Relaxed surfaces of Bi2Sr2MnNiGe2O12 (Cc)

Miller indices refer to the conventional cell with roughly a = 10.9 Å, b = 10.9 Å, c = 7.7 Å, beta = 89.8°. A slab's termination, or an adsorbate's site, needn't be the most stable one. Unless it was free, the lattice is the bulk crystal's, which may come from another functional.

A (001) slab (8 Bi, 8 Ge, 4 Mn, 4 Ni, 48 O and 8 Sr atoms, net moment 20 μB), relaxed in r2SCAN with the first 32 atoms held:
80
Lattice="7.7139 0 0 -0.0593 7.7137 0 0 0 30.9001" pbc="T T F"
O 3.647 1.947 13.681
O 1.875 7.568 13.716
Ge 3.896 0.025 13.823
Mn 0.08 0.066 13.791
O 5.674 3.785 13.807
Ni 0.029 3.869 13.771
Ge 3.881 3.966 13.785
O 7.5 5.865 13.761
O 5.817 0.121 14.026
O 0.187 1.88 13.973
O 2.05 3.953 14.097
O 3.955 5.828 14.059
Bi 6.042 5.828 15.425
Bi 2.106 2.088 15.475
O 3.694 0.283 15.638
Sr 5.857 1.945 15.737
O 3.934 3.609 15.8
Sr 1.967 5.866 15.793
O 0.01 7.497 15.779
O 7.552 4.073 15.87
O 1.91 3.653 17.544
Ni 3.86 0.049 17.633
O 7.544 1.924 17.578
Ge 3.927 3.903 17.647
O 5.799 7.536 17.624
Mn 0.056 0.072 17.654
Ge -0.014 3.887 17.686
O 3.733 5.694 17.669
O 1.87 0.193 17.835
O 5.788 3.991 17.922
O 0.067 5.809 17.889
O 3.929 2.072 17.959
O 4.012 7.53 7.902
O 4.201 4.034 8
Sr 5.823 1.995 8.099
O 7.547 4.07 8.117
O 7.621 7.608 8.075
Sr 1.826 5.85 8.155
Bi 5.484 5.969 8.197
Mn 0.109 0.095 9.806
O 2.014 3.777 9.85
Ge 3.916 3.891 9.799
Ni 3.853 0.092 9.865
O 7.537 1.945 9.923
Ge -0.021 3.909 9.88
O 3.871 5.748 9.897
O 5.805 7.504 9.925
O 1.909 0.132 10.056
O 4.059 2.089 10.084
O 0.107 5.852 10.148
O 5.815 4.076 10.224
Bi 2.043 2.229 11.52
O 0.295 3.736 11.743
Bi 5.878 6.106 11.701
Sr 5.849 2.041 11.922
O 3.598 3.948 11.941
Sr 1.932 5.893 11.856
O 7.513 0.063 11.955
O 4.05 7.591 12
Bi 2.034 1.994 19.282
Bi 6.035 6.01 19.368
O 0.182 3.688 19.52
O 7.677 0.102 19.574
Sr 5.853 1.918 19.613
O 3.543 3.902 19.699
Sr 1.905 5.931 19.672
O 3.561 0.28 20.007
O 7.534 5.758 21.187
O 5.72 7.681 21.291
Ni 7.442 3.809 21.432
Ge 3.94 4.086 21.443
Mn 7.582 7.642 21.515
O 5.531 3.478 21.621
O 3.675 5.801 21.741
Ge 4.003 7.548 21.661
O 0.126 1.871 21.844
O 2.5 3.333 22.093
O 1.578 7.567 22.087
O 3.842 0.881 23.012
Bi 1.852 1.648 23.247

A (010) slab (8 Bi, 8 Ge, 4 Mn, 4 Ni, 48 O and 8 Sr atoms, net moment 21.7 μB), relaxed in r2SCAN with the first 40 atoms held:
80
Lattice="7.7248 0 0 0.0357 10.867 0 0 0 29.3929" pbc="T T F"
Bi 1.617 2.463 11.983
Mn 7.667 5.331 11.969
Ge 3.816 10.752 11.997
Bi 1.584 7.903 12.142
O 1.934 0.094 12.21
O 1.93 5.532 12.161
O 7.545 1.483 13.175
O 3.982 3.967 13.15
O 7.642 6.855 13.151
O 4.096 1.182 13.288
O 4.086 9.377 13.256
O 7.696 9.617 13.32
O 7.588 4.175 13.435
O 4.044 6.683 13.39
O 1.78 2.625 14.382
O 2.03 8.083 14.451
Sr 5.751 5.355 14.647
Ni 3.775 2.667 14.664
Ge 7.69 2.672 14.706
Sr 1.944 5.311 14.698
Ge 3.846 8.105 14.687
Ni 7.655 8.101 14.729
Sr 5.824 10.744 14.695
Sr 1.906 10.788 14.746
O 5.874 2.65 14.942
O 5.66 8.059 15.011
O 0.164 1.25 16.003
O 3.743 9.609 15.958
O 0.206 3.944 16.137
O 3.816 4.184 16.073
O 0.252 6.616 16.105
O 3.762 1.421 16.242
O 3.7 6.917 16.217
O 0.137 9.4 16.243
O 5.775 0.098 17.232
O 5.814 5.528 17.183
Bi 5.429 2.47 17.25
Ge 7.66 5.319 17.396
Bi 5.497 7.896 17.41
Mn 3.822 10.764 17.424
O 7.731 8.836 7.908
O 2.595 8.12 8.417
Sr 1.619 10.344 8.808
Sr 2.31 5.792 9.243
Ge 7.352 8.106 9.379
Ni 3.939 8.45 9.494
O 5.686 7.802 9.657
O 0.367 6.734 10.298
O 3.626 10.19 10.325
O 3.567 4.149 10.527
O 0.239 9.341 10.613
O 0.151 1.189 10.681
O 3.607 7.053 10.884
O 0.043 3.817 10.95
O 5.757 0.106 11.709
Bi 5.982 2.449 11.796
O 5.757 5.509 11.803
Ge 7.634 10.666 11.836
Mn 3.786 5.221 11.907
Bi 5.474 7.679 11.971
Bi 1.594 2.246 17.422
Mn 7.667 10.654 17.486
O 1.877 0.076 17.59
Ge 3.754 5.233 17.557
Bi 2.138 7.882 17.597
O 1.912 5.539 17.684
O 3.924 9.251 18.443
O 7.452 1.619 18.509
O 4.031 6.622 18.712
O 4.083 3.908 18.78
O 7.447 9.582 18.866
O 4.212 1.301 19.095
O 7.471 4.757 19.068
O 1.806 2.369 19.736
Ni 0.059 3.017 19.899
Ge 3.472 2.672 20.014
Sr 6.154 0.358 20.15
Sr 5.463 4.91 20.584
O 6.439 2.687 20.976
O 3.85 3.403 21.485

A (001) slab (8 Bi, 8 Ge, 4 Mn, 4 Ni, 48 O and 8 Sr atoms, net moment 20.2 μB), relaxed in r2SCAN with the first 38 atoms held:
80
Lattice="7.7139 0 0 -0.0593 7.7137 0 0 0 29.1756" pbc="T T F"
O 7.544 1.924 11.597
O 5.799 7.536 11.642
Ni 3.86 0.049 11.651
Mn 0.056 0.072 11.672
Ge -0.014 3.887 11.704
Ge 3.927 3.903 11.666
O 3.733 5.694 11.688
O 1.87 0.193 11.854
O 5.788 3.991 11.94
O 0.067 5.809 11.907
O 3.929 2.072 11.978
Bi 5.772 6.078 13.306
Bi 2.063 2.113 13.356
O 0.245 3.687 13.519
Sr 1.891 5.863 13.618
O 7.488 0.059 13.66
Sr 5.842 2.003 13.674
O 3.569 3.953 13.681
O 4.006 7.574 13.751
O 3.629 1.929 15.425
Mn 0.062 0.048 15.534
O 5.656 3.767 15.55
Ni 0.011 3.851 15.514
Ge 3.863 3.947 15.528
O 7.482 5.847 15.505
O 1.857 7.55 15.459
Ge 3.878 0.007 15.566
O 0.169 1.862 15.716
O 5.799 0.103 15.77
O 2.033 3.935 15.84
O 3.937 5.81 15.803
Bi 2.088 2.07 17.219
Bi 6.024 5.81 17.168
O 3.676 0.265 17.381
Sr 5.839 1.927 17.48
O 3.917 3.591 17.544
Sr 1.949 5.848 17.536
O -0.007 7.479 17.522
Mn -0.004 7.713 7.72
O 2.042 0.043 7.775
O 3.815 1.929 7.813
Ni 0.045 3.845 7.798
O 5.678 3.966 7.786
O 7.647 5.836 7.816
O 0.11 1.879 7.891
O 5.692 7.695 7.853
O 2.084 3.831 7.993
Ge 3.896 3.848 8.01
O 3.858 5.815 8.003
Ge 3.851 7.694 7.981
Bi 1.918 1.867 9.242
Bi 5.984 5.727 9.259
O 3.743 0.207 9.747
Sr 5.88 1.877 9.672
Sr 1.897 5.801 9.746
O 4.051 3.724 9.829
O 0.048 7.634 9.835
O 7.547 4.028 9.854
O 1.914 3.671 11.587
O 7.533 4.033 17.637
O 1.864 3.481 19.284
O 5.791 7.351 19.319
Mn 0.043 0.039 19.444
Ni 3.878 0.026 19.388
O 7.411 1.867 19.364
Ge 3.946 3.904 19.433
O 3.608 5.68 19.378
Ge -0.022 3.912 19.467
O 1.881 0.288 19.639
O 0.252 5.775 19.619
O 4.011 2.035 19.655
O 5.796 4.086 19.707
Bi 2.084 2.212 21.049
Bi 5.752 6.188 21.122
Sr 5.852 2.008 21.289
O 0.253 3.638 21.284
O 3.548 3.887 21.328
Sr 2.023 5.974 21.277
O 7.396 7.71 21.343
O 4.117 7.568 21.423

A (110) slab (8 Bi, 8 Ge, 4 Mn, 4 Ni, 48 O and 8 Sr atoms, net moment 20.1 μB), relaxed in r2SCAN with the first 37 atoms held:
80
Lattice="7.7139 0 0 -0.0179 7.7248 0 0 0 29.2023" pbc="T T F"
O 7.476 7.552 11.644
Sr 5.792 1.904 11.728
O 3.578 3.655 11.658
Sr 5.789 5.71 11.66
O 3.878 0.207 11.793
Bi 2.012 1.586 11.837
Bi 2.037 5.448 11.803
O 3.866 5.77 13.325
O 0.195 1.745 13.411
O 1.842 7.513 13.372
O 5.605 3.776 13.496
Ni 7.674 3.739 13.58
Ge 3.858 7.616 13.623
Ge 7.632 7.654 13.607
O 5.738 0.165 13.712
O 3.519 1.907 13.678
Ge 3.813 3.753 13.677
O 1.982 4.065 13.665
O 7.484 5.838 13.789
O 3.664 7.634 15.414
O 0.017 0.128 15.529
O 3.887 4.024 15.539
Bi 5.974 5.389 15.543
Sr 1.84 1.839 15.587
O 7.431 3.726 15.576
Sr 1.899 5.757 15.582
Bi 5.722 1.526 15.801
O 7.656 5.739 17.213
O 3.955 1.968 17.299
O 1.807 3.676 17.278
O 5.73 7.584 17.256
O 7.378 1.876 17.497
Ge 3.768 3.783 17.45
Mn 7.666 3.751 17.49
O 5.689 3.986 17.546
Ni 3.732 7.593 17.483
Mn 7.642 7.613 17.505
O 3.733 0.052 7.692
O 7.602 3.826 7.769
O 0.081 7.679 7.839
Sr 1.8 1.751 7.929
O 3.986 4.088 7.851
Bi 5.54 1.268 7.981
Bi 6.016 5.3 7.966
Sr 2.023 5.817 8.001
O 1.902 3.577 9.521
O 5.758 7.441 9.471
O 4.159 1.977 9.573
O 0.065 5.703 9.558
O 7.368 1.858 9.66
Mn 0.041 3.724 9.729
Ge 3.816 3.801 9.679
Mn 7.693 7.621 9.724
O 5.777 4.108 9.769
Ni 3.761 7.609 9.774
O 1.815 0.129 9.87
O 3.567 5.622 10.017
O 0.12 3.848 11.552
O 1.758 0.138 17.676
O 3.63 5.567 17.76
O 7.688 3.852 19.34
O 7.29 7.539 19.292
Sr 5.814 1.939 19.361
O 3.888 0.361 19.471
Bi 1.863 1.602 19.485
O 3.688 3.438 19.483
Sr 5.655 5.593 19.496
Bi 1.894 5.535 20.087
O 1.682 7.628 20.92
O 0.043 1.748 21.1
Ge 7.553 7.639 21.124
Ge 4.067 0.022 21.222
Ge 3.799 3.333 21.323
Ni 7.495 3.683 21.346
O -0.013 5.792 21.322
O 3.737 6.038 21.292
O 5.487 3.715 21.41
O 5.816 0.037 21.511
O 2.148 3.914 21.6
O 3.553 1.618 21.825

A (11-1) slab (8 Bi, 8 Ge, 4 Mn, 4 Ni, 48 O and 8 Sr atoms, net moment 22 μB), relaxed in r2SCAN with the first 32 atoms held:
80
Lattice="7.7139 0 0 0.0414 10.9293 0 0 0 26.1618" pbc="T T F"
O 1.925 2.733 11.538
Bi 6.092 5.172 11.517
O 1.961 8.208 11.479
Mn 0.071 2.637 11.741
Ge 3.887 2.688 11.735
Ge 0.037 8.143 11.745
Ge 3.977 8.104 11.728
Bi 2.113 10.566 11.659
Sr 2.018 5.405 11.805
Sr 5.893 10.867 11.807
O 5.808 2.764 11.946
O 5.839 8.236 11.985
O 0.061 4.241 12.947
O 0.296 9.567 12.887
O 3.638 1.228 12.993
O 3.783 6.853 13.01
O 0.178 1.481 13.152
O 3.685 3.788 13.201
O 0.118 6.927 13.247
O 3.62 9.493 13.19
O 5.849 5.518 14.28
O 5.665 0.016 14.381
Bi 2.097 2.396 14.362
Sr 5.848 2.683 14.446
Ni 3.851 5.363 14.447
Bi 5.822 7.725 14.426
Ni 0.061 10.861 14.414
Mn 0.047 5.362 14.477
Sr 1.941 8.098 14.495
Ge 3.914 10.802 14.493
O 2.041 0.102 14.705
O 1.861 5.405 14.691
O 0.086 1.251 7.892
O 4.001 3.287 7.939
O 0.315 7.04 7.942
O 3.737 8.84 7.926
O 2.487 5.526 8.678
O 5.673 5.508 8.842
Sr 5.884 8.033 8.849
O 5.819 10.825 8.785
Bi 5.945 2.084 8.893
Ge 4.079 4.747 8.877
Bi 2.235 7.745 8.918
Sr 1.961 2.341 8.988
Ni 7.728 5.533 8.983
Ni 3.891 10.444 8.991
Mn 0.085 10.77 9.05
O 1.953 10.688 9.262
O 4.076 1.499 10.333
O 7.549 3.966 10.255
O 3.96 7.053 10.278
O 7.529 9.289 10.267
O 7.549 1.266 10.502
O 3.973 4.224 10.623
O 7.673 6.59 10.69
O 3.987 9.688 10.765
O 3.896 1.598 15.564
O 7.575 3.89 15.701
O 7.638 9.303 15.718
O 4.174 6.953 15.876
O 3.984 9.762 15.989
O 7.421 6.716 16.07
O 3.906 4.124 16.175
O 0.086 1.319 16.57
Mn 0.242 8.245 17.074
O 2.05 8.246 17.099
Ge 3.992 2.378 17.182
Ge 7.438 2.87 17.227
Bi 2.081 4.912 17.212
Bi 5.544 10.423 17.312
Sr 5.765 5.358 17.405
Sr 1.908 10.827 17.386
Ge 3.667 7.618 17.451
O 5.67 2.854 17.55
O 2.415 2.851 17.817
O 4.022 0.806 18.125
O 4.841 8.613 18.24
O 0.117 4.088 18.375
O 3.57 6.138 18.398
O 7.72 9.192 18.425
